Relaxed structures from a DFT study of these cases:
- HfI4 adsorbed on a full inhibitor layer of aniline (bound by aniline → C6H6N* + ½ H2; 1.9 per nm²) on bare Ru(0001)
- the reaction HfI4 → HfI3* + I* at a full inhibitor layer of aniline (bound by aniline → C6H6N* + ½ H2; 1.9 per nm²) on bare Ru(0001)
- HfI4 adsorbed on a full inhibitor layer of aniline (bound by aniline → C6H6N* + ½ H2; 1.9 per nm²), less one molecule per cell, on bare Ru(0001)
- the reaction HfI4 → HfI3* + I* at a full inhibitor layer of aniline (bound by aniline → C6H6N* + ½ H2; 1.9 per nm²), less one molecule per cell, on bare Ru(0001)

They can include metastable forms and reference structures, such as a clean host or a free molecule. Learned potentials proposed many of the starting structures, and made any amorphous part.

A slab (C12H12HfI4N2Ru100), relaxed in r2SCAN+rVV10 with the first 50 atoms held:
131
Lattice="13.485 0 0 -6.7425 11.6784 0 0 0 22.5" pbc="T T F"
Ru 0 1.557 6
Ru 2.697 1.557 6
Ru 5.394 1.557 6
Ru 8.091 1.557 6
Ru 10.788 1.557 6
Ru -1.349 3.893 6
Ru 1.348 3.893 6
Ru 4.045 3.893 6
Ru 6.742 3.893 6
Ru 9.439 3.893 6
Ru -2.697 6.229 6
Ru 0 6.229 6
Ru 2.697 6.229 6
Ru 5.394 6.229 6
Ru 8.091 6.229 6
Ru -4.046 8.564 6
Ru -1.349 8.564 6
Ru 1.348 8.564 6
Ru 4.045 8.564 6
Ru 6.742 8.564 6
Ru -5.394 10.9 6
Ru -2.697 10.9 6
Ru 0 10.9 6
Ru 2.697 10.9 6
Ru 5.394 10.9 6
Ru 1.348 0.779 8.126
Ru 4.045 0.779 8.126
Ru 6.742 0.779 8.126
Ru 9.439 0.779 8.126
Ru 12.136 0.779 8.126
Ru 0 3.114 8.126
Ru 2.697 3.114 8.126
Ru 5.394 3.114 8.126
Ru 8.091 3.114 8.126
Ru 10.788 3.114 8.126
Ru -1.349 5.45 8.126
Ru 1.348 5.45 8.126
Ru 4.045 5.45 8.126
Ru 6.742 5.45 8.126
Ru 9.439 5.45 8.126
Ru -2.697 7.786 8.126
Ru 0 7.786 8.126
Ru 2.697 7.786 8.126
Ru 5.394 7.786 8.126
Ru 8.091 7.786 8.126
Ru -4.046 10.121 8.126
Ru -1.349 10.121 8.126
Ru 1.348 10.121 8.126
Ru 4.045 10.121 8.126
Ru 6.742 10.121 8.126
Ru 8.084 1.569 10.216
Ru -1.341 3.887 10.241
Ru 1.345 3.904 10.243
Ru 4.048 3.894 10.246
Ru 6.736 3.89 10.247
Ru 0.015 6.232 10.245
Ru 5.393 6.226 10.23
Ru -1.35 8.554 10.246
Ru 4.046 8.558 10.24
Ru -5.397 10.9 10.249
Ru -2.698 10.897 10.228
Ru 2.705 10.896 10.22
Ru -0.009 1.58 10.256
Ru 2.686 1.56 10.256
Ru 5.387 1.554 10.256
Ru 10.792 1.561 10.267
Ru 9.434 3.88 10.263
Ru -2.691 6.233 10.264
Ru 2.699 6.235 10.261
Ru 8.084 6.237 10.274
Ru -4.048 8.559 10.267
Ru 1.335 8.562 10.255
Ru 6.748 8.56 10.27
Ru -0.01 10.907 10.26
Ru 5.391 10.901 10.263
Ru 1.348 0.836 12.289
Ru 4.027 0.828 12.309
Ru 6.756 0.807 12.335
Ru 9.38 0.767 12.28
Ru 0.056 3.127 12.3
Ru 2.651 3.145 12.274
Ru 5.401 3.117 12.293
Ru 8.11 3.08 12.289
Ru 1.337 5.44 12.294
Ru 6.776 5.392 12.343
Ru 9.465 5.447 12.295
Ru -1.302 5.478 12.311
Ru 0.024 7.749 12.288
Ru -2.667 7.779 12.301
Ru 2.654 7.771 12.287
Ru 5.393 7.791 12.304
Ru -4.046 10.132 12.32
Ru -1.327 10.084 12.342
Ru 1.363 10.114 12.299
Ru 4.018 10.126 12.303
Ru 6.728 10.129 12.31
Ru 12.196 0.758 12.363
Ru 10.783 3.136 12.414
Ru 4.029 5.436 12.36
Ru 8.098 7.788 12.368
C 2.964 0.025 14.421
C 5.442 0.071 14.423
C 4.179 0.769 14.44
N 6.561 0.843 14.438
Hf 10.465 1.312 14.424
C 5.66 4.655 14.441
C 6.779 6.885 14.441
C 5.475 7.526 14.431
C -2.541 9.588 14.443
C 4.364 5.275 14.511
C 6.856 5.44 14.494
C 4.29 6.695 14.452
N 7.896 7.67 14.486
C -3.803 10.273 14.471
C -1.295 10.295 14.488
I -2.529 4.752 14.587
H 2.068 0.565 14.707
H 5.754 3.599 14.71
H -2.532 8.532 14.725
I 2.654 10.06 14.743
H 7.365 0.334 14.796
H 8.691 7.099 14.776
H 3.36 7.159 14.767
I 6.23 11.505 14.847
H 4.181 1.772 14.852
H 3.529 4.713 14.911
H 7.767 4.984 14.869
H 5.423 8.506 14.893
H -4.67 9.748 14.859
H -0.416 9.803 14.888
I 9.055 2.105 16.695

A slab (C12H12HfI4N2Ru100), relaxed in r2SCAN+rVV10 with the first 50 atoms held:
131
Lattice="13.485 0 0 -6.7425 11.6784 0 0 0 22.5" pbc="T T F"
Ru 0 1.557 6
Ru 2.697 1.557 6
Ru 5.394 1.557 6
Ru 8.091 1.557 6
Ru 10.788 1.557 6
Ru -1.349 3.893 6
Ru 1.348 3.893 6
Ru 4.045 3.893 6
Ru 6.742 3.893 6
Ru 9.439 3.893 6
Ru -2.697 6.229 6
Ru 0 6.229 6
Ru 2.697 6.229 6
Ru 5.394 6.229 6
Ru 8.091 6.229 6
Ru -4.046 8.564 6
Ru -1.349 8.564 6
Ru 1.348 8.564 6
Ru 4.045 8.564 6
Ru 6.742 8.564 6
Ru -5.394 10.9 6
Ru -2.697 10.9 6
Ru 0 10.9 6
Ru 2.697 10.9 6
Ru 5.394 10.9 6
Ru 1.348 0.779 8.126
Ru 4.045 0.779 8.126
Ru 6.742 0.779 8.126
Ru 9.439 0.779 8.126
Ru 12.136 0.779 8.126
Ru 0 3.114 8.126
Ru 2.697 3.114 8.126
Ru 5.394 3.114 8.126
Ru 8.091 3.114 8.126
Ru 10.788 3.114 8.126
Ru -1.349 5.45 8.126
Ru 1.348 5.45 8.126
Ru 4.045 5.45 8.126
Ru 6.742 5.45 8.126
Ru 9.439 5.45 8.126
Ru -2.697 7.786 8.126
Ru 0 7.786 8.126
Ru 2.697 7.786 8.126
Ru 5.394 7.786 8.126
Ru 8.091 7.786 8.126
Ru -4.046 10.121 8.126
Ru -1.349 10.121 8.126
Ru 1.348 10.121 8.126
Ru 4.045 10.121 8.126
Ru 6.742 10.121 8.126
Ru 2.688 1.555 10.25
Ru 10.8 1.561 10.232
Ru 6.735 3.885 10.248
Ru 9.438 3.909 10.224
Ru 0.017 6.223 10.223
Ru 2.705 6.234 10.249
Ru 5.396 6.224 10.226
Ru -1.35 8.556 10.238
Ru 1.354 8.577 10.247
Ru 4.042 8.557 10.247
Ru -2.699 10.902 10.231
Ru 5.389 1.548 10.265
Ru -0.011 1.561 10.263
Ru 8.088 1.559 10.255
Ru -1.351 3.897 10.259
Ru 1.349 3.906 10.254
Ru 4.053 3.885 10.266
Ru -2.707 6.217 10.269
Ru 8.08 6.239 10.269
Ru -4.045 8.566 10.27
Ru 6.747 8.564 10.254
Ru -5.394 10.907 10.264
Ru 0.002 10.907 10.253
Ru 2.693 10.901 10.254
Ru 5.4 10.895 10.254
Ru 1.318 0.768 12.3
Ru 4.036 0.803 12.314
Ru 6.758 0.807 12.336
Ru 9.443 0.784 12.303
Ru 12.137 0.763 12.321
Ru 0.04 3.085 12.343
Ru 2.691 3.128 12.293
Ru 5.402 3.106 12.302
Ru 8.132 3.114 12.276
Ru 10.717 3.108 12.32
Ru 4.037 5.438 12.331
Ru 6.774 5.404 12.328
Ru 9.472 5.426 12.308
Ru 1.355 5.464 12.295
Ru -2.691 7.769 12.287
Ru 0.032 7.784 12.288
Ru 2.689 7.824 12.282
Ru 5.394 7.807 12.32
Ru -1.311 10.069 12.348
Ru 1.372 10.092 12.279
Ru 4.04 10.124 12.295
Ru 6.752 10.129 12.287
Ru -1.365 5.528 12.39
Ru 8.112 7.782 12.361
Ru -4.043 10.131 12.35
C 5.515 0.02 14.429
C 4.19 0.612 14.448
N 6.596 0.854 14.449
Hf -1.665 3.92 14.394
C 5.478 4.811 14.423
C 6.809 6.916 14.443
C 4.318 6.982 14.429
C -2.273 9.432 14.436
C 4.247 5.549 14.48
C 6.752 5.469 14.479
N 7.985 7.599 14.486
C 5.573 7.679 14.451
C -3.591 10.011 14.496
C -1.102 10.253 14.49
C -3.701 11.422 14.476
I 4.01 11.619 14.583
H 5.457 3.751 14.693
I 0.18 6.406 14.658
H 3.428 7.544 14.713
H -2.172 8.382 14.714
H 2.096 0.161 14.796
H 7.432 0.37 14.776
H 8.74 6.962 14.751
H 4.11 1.594 14.903
I 0.986 2.643 14.865
H 7.609 4.933 14.878
H 3.366 5.079 14.904
H 5.619 8.677 14.874
H -4.409 9.411 14.881
H -0.165 9.838 14.851
I 10.168 4.432 16.561
